Relaxed surfaces of Ti6Ga2P (P-62m)

Miller indices refer to the conventional cell with roughly a = 7.0 Å, c = 3.4 Å. A slab's termination, or an adsorbate's site, needn't be the most stable one. Unless it was free, the lattice is the bulk crystal's, which may come from another functional.

A (10-11) slab (8 Ga, 4 P and 24 Ti atoms), relaxed in r2SCAN with the first 14 atoms held:
36
Lattice="6.9371 0 0 3.4685 6.9174 0 0 0 26.287" pbc="T T F"
Ti 6.059 0.379 11.082
Ga 6.937 6.878 11.321
Ti 4.226 2.55 11.817
P 6.937 2.55 11.817
Ga 3.469 5.139 12.313
Ti 6.059 4.72 12.552
Ti 1.356 0.51 12.981
Ti 1.756 3.399 13.306
Ti 8.293 6.289 13.631
Ti 6.059 2.079 14.06
Ga 3.469 1.66 14.299
Ti 4.226 4.249 14.795
P 6.937 4.249 14.795
Ga 3.469 6.838 15.291
Ti 5.102 6.884 7.825
Ti 8.281 2.898 7.942
Ga 7.074 5.22 8.281
P 6.532 1.185 8.409
Ti 9.66 5.693 8.457
Ti 4.062 0.877 8.958
Ga 3.445 3.391 9.394
Ti 6.004 3.173 9.579
Ti 1.58 1.555 10.201
Ti 4.938 5.607 10.162
Ti 8.3 4.582 10.663
Ti 6.078 6.42 15.575
Ti 1.381 2.199 15.985
Ti 8.666 5.112 16.292
Ti 4.824 1.015 16.588
Ti 6.058 3.701 17.02
Ga 3.49 3.355 17.325
Ti 4.243 5.923 17.627
P 6.855 5.915 17.906
Ga 6.913 1.517 18.3
Ti 2.518 1.227 18.451
Ti 8.225 3.813 18.6
